Relaxed crystal structures

CaNi3 (P63/mmc), relaxed in r2SCAN:
{"group": "P6_3/mmc", "cell": {"a": 3.994, "c": 9.547}, "sites": [["Ca", "2c", "1/3", "2/3", 0.25], ["Ni", "2a", 0, 0, 0], ["Ni", "4f", "1/3", "2/3", 0.5325]]}
